Relaxed crystal structures

Lu3Pd2CuAl3 (P-62m), relaxed in r2SCAN:
{"group": "P-62m", "cell": {"a": 6.967, "c": 3.958}, "sites": [["Lu", "3f", 0.4116, 0, 0], ["Pd", "2d", "1/3", "2/3", 0.5], ["Cu", "1a", 0, 0, 0], ["Al", "3g", 0.7667, 0, 0.5]]}

LuCuAl (P-62m), relaxed in r2SCAN:
{"group": "P-62m", "cell": {"a": 6.854, "c": 3.955}, "sites": [["Lu", "3f", 0.4152, 0, 0], ["Cu", "2d", "1/3", "2/3", 0.5], ["Cu", "1a", 0, 0, 0], ["Al", "3g", 0.7622, 0, 0.5]]}

Mg6PdAl2 (P-62m), relaxed in r2SCAN:
{"group": "P-62m", "cell": {"a": 7.986, "c": 3.164}, "sites": [["Mg", "3f", 0.3722, 0, 0], ["Al", "2d", "1/3", "2/3", 0.5], ["Pd", "1a", 0, 0, 0], ["Mg", "3g", 0.7278, 0, 0.5]]}

Mg3PdAl5 (P-62m), relaxed in r2SCAN:
{"group": "P-62m", "cell": {"a": 7.408, "c": 3.365}, "sites": [["Mg", "3f", 0.3751, 0, 0], ["Al", "2d", "1/3", "2/3", 0.5], ["Pd", "1a", 0, 0, 0], ["Al", "3g", 0.7334, 0, 0.5]]}

CaMgAl (P-62m), relaxed in r2SCAN:
{"group": "P-62m", "cell": {"a": 7.802, "c": 4.395}, "sites": [["Ca", "3f", 0.4169, 0, 0], ["Al", "2d", "1/3", "2/3", 0.5], ["Al", "1a", 0, 0, 0], ["Mg", "3g", 0.7564, 0, 0.5]]}

Mg6PtAl2 (P-62m), relaxed in r2SCAN:
{"group": "P-62m", "cell": {"a": 7.952, "c": 3.18}, "sites": [["Mg", "3f", 0.3698, 0, 0], ["Al", "2d", "1/3", "2/3", 0.5], ["Pt", "1a", 0, 0, 0], ["Mg", "3g", 0.7296, 0, 0.5]]}

Mg2Al (P-62m), relaxed in PBE:
{"group": "P-62m", "cell": {"a": 8.247, "c": 3.151}, "sites": [["Mg", "3f", 0.3689, 0, 0], ["Al", "2d", "1/3", "2/3", 0.5], ["Al", "1a", 0, 0, 0], ["Mg", "3g", 0.7058, 0, 0.5]]}

PdCu2Al6 (P-62m), relaxed in r2SCAN:
{"group": "P-62m", "cell": {"a": 7.041, "c": 3.065}, "sites": [["Al", "3f", 0.3755, 0, 0], ["Cu", "2d", "1/3", "2/3", 0.5], ["Pd", "1a", 0, 0, 0], ["Al", "3g", 0.708, 0, 0.5]]}

Zr6CoAl2 (P-62m), relaxed in r2SCAN:
{"group": "P-62m", "cell": {"a": 7.929, "c": 3.336}, "sites": [["Zr", "3f", 0.4018, 0, 0], ["Al", "2d", "1/3", "2/3", 0.5], ["Co", "1a", 0, 0, 0], ["Zr", "3g", 0.752, 0, 0.5]]}

Mg6RhAl2 (P-62m), relaxed in r2SCAN:
{"group": "P-62m", "cell": {"a": 7.994, "c": 3.109}, "sites": [["Mg", "3f", 0.3654, 0, 0], ["Al", "2d", "1/3", "2/3", 0.5], ["Rh", "1a", 0, 0, 0], ["Mg", "3g", 0.7317, 0, 0.5]]}

LuMgAl (P-62m), relaxed in r2SCAN:
{"group": "P-62m", "cell": {"a": 7.2, "c": 4.483}, "sites": [["Lu", "3f", 0.4365, 0, 0], ["Al", "2d", "1/3", "2/3", 0.5], ["Al", "1a", 0, 0, 0], ["Mg", "3g", 0.7586, 0, 0.5]]}

Mg6PdAl2 (P-62m), relaxed in PBE:
{"group": "P-62m", "cell": {"a": 8.029, "c": 3.198}, "sites": [["Mg", "3f", 0.3716, 0, 0], ["Al", "2d", "1/3", "2/3", 0.5], ["Pd", "1a", 0, 0, 0], ["Mg", "3g", 0.7273, 0, 0.5]]}
